Relaxed structures from a DFT study of these cases:
- Pt in place of one Al atom in the top plane of the Al-terminated RuAl(100) surface
- Pt in place of one Al atom 2.8 Å below the Al-terminated RuAl(100) surface
- Pt in place of one Al atom 5.8 Å below the Al-terminated RuAl(100) surface

They can include metastable forms, forms that only their symmetry keeps from distorting, and reference structures, such as a clean host or a free molecule. Many lattices were held, and may come from another functional. Learned potentials proposed many of the starting structures, and made any amorphous part.

A slab (39 Al, 1 Pt and 32 Ru atoms), relaxed in rev-vdW-DF2 with the first 24 atoms held:
72
Lattice="8.4615 0 0 0 8.4615 0 0 0 25.5" pbc="T T F"
Al 0 0 5.5
Al 4.231 0 5.5
Al 2.115 2.115 5.5
Al 6.346 2.115 5.5
Al 0 4.231 5.5
Al 4.231 4.231 5.5
Al 2.115 6.346 5.5
Al 6.346 6.346 5.5
Ru 2.115 0 6.996
Ru 6.346 0 6.996
Ru 0 2.115 6.996
Ru 4.231 2.115 6.996
Ru 2.115 4.231 6.996
Ru 6.346 4.231 6.996
Ru 0 6.346 6.996
Ru 4.231 6.346 6.996
Al 0 0 8.492
Al 4.231 0 8.492
Al 2.115 2.115 8.492
Al 6.346 2.115 8.492
Al 0 4.231 8.492
Al 4.231 4.231 8.492
Al 2.115 6.346 8.492
Al 6.346 6.346 8.492
Ru 2.114 0.001 9.987
Ru 6.347 0 9.988
Ru 0 2.116 9.987
Ru 4.23 2.117 9.988
Ru 2.115 4.231 9.987
Ru 6.346 4.231 9.987
Ru 0 6.347 9.987
Ru 4.23 6.345 9.988
Al 4.23 0.001 11.468
Al 8.461 0.001 11.477
Al 2.113 2.118 11.477
Al 6.346 2.118 11.477
Al -0.001 4.232 11.476
Al 4.23 4.232 11.477
Al 2.113 6.346 11.477
Al 6.347 6.346 11.476
Ru 2.108 0.002 12.964
Ru 6.35 0.001 12.964
Ru 4.229 2.123 12.965
Ru 8.46 2.124 12.973
Ru 2.107 4.233 12.973
Ru 6.353 4.232 12.973
Ru 4.229 6.343 12.964
Ru 8.46 6.34 12.973
Al -0.001 0.002 14.445
Al 4.229 0.001 14.41
Al 4.229 4.233 14.446
Al 2.093 2.138 14.46
Al 6.365 2.138 14.46
Al 8.459 4.233 14.481
Al 2.094 6.329 14.46
Al 6.363 6.328 14.46
Ru 2.139 0.003 15.916
Ru 6.319 0.002 15.914
Ru 4.228 2.093 15.914
Ru 4.228 6.374 15.917
Ru 8.459 2.117 16.062
Ru 2.113 4.233 16.061
Ru 6.343 4.233 16.061
Ru 8.459 6.35 16.061
Al 8.46 0.002 17.236
Al 4.228 4.233 17.236
Al 2.216 2.016 17.338
Al 6.24 2.015 17.338
Al 8.458 4.234 17.314
Al 2.214 6.45 17.337
Al 6.242 6.451 17.337
Pt 4.231 0.005 17.614

A slab (39 Al, 1 Pt and 32 Ru atoms), relaxed in rev-vdW-DF2 with the first 24 atoms held:
72
Lattice="8.4615 0 0 0 8.4615 0 0 0 25.5" pbc="T T F"
Al 0 0 5.5
Al 4.231 0 5.5
Al 2.115 2.115 5.5
Al 6.346 2.115 5.5
Al 0 4.231 5.5
Al 4.231 4.231 5.5
Al 2.115 6.346 5.5
Al 6.346 6.346 5.5
Ru 2.115 0 6.996
Ru 6.346 0 6.996
Ru 0 2.115 6.996
Ru 4.231 2.115 6.996
Ru 2.115 4.231 6.996
Ru 6.346 4.231 6.996
Ru 0 6.346 6.996
Ru 4.231 6.346 6.996
Al 0 0 8.492
Al 4.231 0 8.492
Al 2.115 2.115 8.492
Al 6.346 2.115 8.492
Al 0 4.231 8.492
Al 4.231 4.231 8.492
Al 2.115 6.346 8.492
Al 6.346 6.346 8.492
Ru 2.12 0 9.99
Ru 6.342 0 9.99
Ru 0 2.123 9.983
Ru 4.231 2.111 9.99
Ru 2.108 4.231 9.983
Ru 6.354 4.231 9.983
Ru 0 6.339 9.983
Ru 4.231 6.351 9.99
Al 0 0 11.432
Al 4.231 4.231 11.432
Al 4.231 0 11.501
Al 2.112 2.119 11.476
Al 6.35 2.119 11.476
Al 0 4.231 11.494
Al 2.112 6.343 11.476
Al 6.35 6.343 11.476
Ru 2.094 0 12.968
Ru 6.368 0 12.969
Ru 0 2.102 12.967
Ru 4.231 2.137 12.969
Ru 2.129 4.231 12.967
Ru 6.333 4.231 12.967
Ru 4.231 6.324 12.969
Ru 0 6.36 12.967
Al 0 0 14.476
Pt 4.231 0 14.476
Al 2.117 2.114 14.47
Al 6.345 2.114 14.47
Al 0 4.231 14.458
Al 4.231 4.231 14.476
Al 2.117 6.348 14.47
Al 6.345 6.348 14.47
Ru 0 2.111 16.027
Ru 2.12 4.231 16.027
Ru 6.342 4.231 16.027
Ru 0 6.35 16.027
Ru 2.097 0 16.055
Ru 6.365 0 16.056
Ru 4.231 2.134 16.056
Ru 4.231 6.328 16.056
Al 0 0 17.318
Al 4.231 0 17.297
Al 2.108 2.123 17.302
Al 6.354 2.123 17.302
Al 0 4.231 17.267
Al 4.231 4.231 17.318
Al 2.108 6.339 17.302
Al 6.354 6.338 17.302

A slab (39 Al, 1 Pt and 32 Ru atoms), relaxed in rev-vdW-DF2 with the first 24 atoms held:
72
Lattice="8.4615 0 0 0 8.4615 0 0 0 25.5" pbc="T T F"
Al 0 0 5.5
Al 4.231 0 5.5
Al 2.115 2.115 5.5
Al 6.346 2.115 5.5
Al 0 4.231 5.5
Al 4.231 4.231 5.5
Al 2.115 6.346 5.5
Al 6.346 6.346 5.5
Ru 2.115 0 6.996
Ru 6.346 0 6.996
Ru 0 2.115 6.996
Ru 4.231 2.115 6.996
Ru 2.115 4.231 6.996
Ru 6.346 4.231 6.996
Ru 0 6.346 6.996
Ru 4.231 6.346 6.996
Al 0 0 8.492
Al 4.231 0 8.492
Al 2.115 2.115 8.492
Al 6.346 2.115 8.492
Al 0 4.231 8.492
Al 4.231 4.231 8.492
Al 2.115 6.346 8.492
Al 6.346 6.346 8.492
Ru 2.125 0 9.983
Ru 6.337 0 9.983
Ru 0 2.125 9.983
Ru 4.231 2.109 9.99
Ru 2.109 4.231 9.99
Ru 6.353 4.231 9.99
Ru 0 6.337 9.983
Ru 4.231 6.352 9.99
Pt 0 0 11.503
Al 4.231 0 11.492
Al 2.121 2.12 11.494
Al 6.341 2.12 11.494
Al 0 4.231 11.492
Al 4.231 4.23 11.498
Al 2.121 6.34 11.494
Al 6.341 6.34 11.494
Ru 6.328 -0.001 13.01
Ru 0.001 2.134 13.01
Ru 4.231 2.102 13.003
Ru 2.103 4.23 13.003
Ru 6.36 4.23 13.003
Ru 0.001 6.327 13.011
Ru 4.232 6.358 13.003
Ru 2.135 8.46 13.011
Al 2.122 2.118 14.486
Al 6.343 2.119 14.486
Al 0.001 4.23 14.52
Al 4.232 4.229 14.476
Al 2.122 6.34 14.486
Al 6.343 6.34 14.486
Al 0.002 8.46 14.472
Al 4.232 8.46 14.52
Ru 0.002 2.112 16.043
Ru 0.003 6.344 16.043
Ru 2.117 8.459 16.043
Ru 6.349 8.459 16.043
Ru 4.233 2.115 16.056
Ru 2.12 4.228 16.056
Ru 6.346 4.228 16.056
Ru 4.233 6.342 16.056
Al 2.116 2.111 17.308
Al 6.351 2.111 17.308
Al 0.003 4.228 17.312
Al 4.233 4.228 17.311
Al 2.116 6.345 17.308
Al 6.351 6.346 17.308
Al 0.003 8.459 17.302
Al 4.234 8.459 17.312
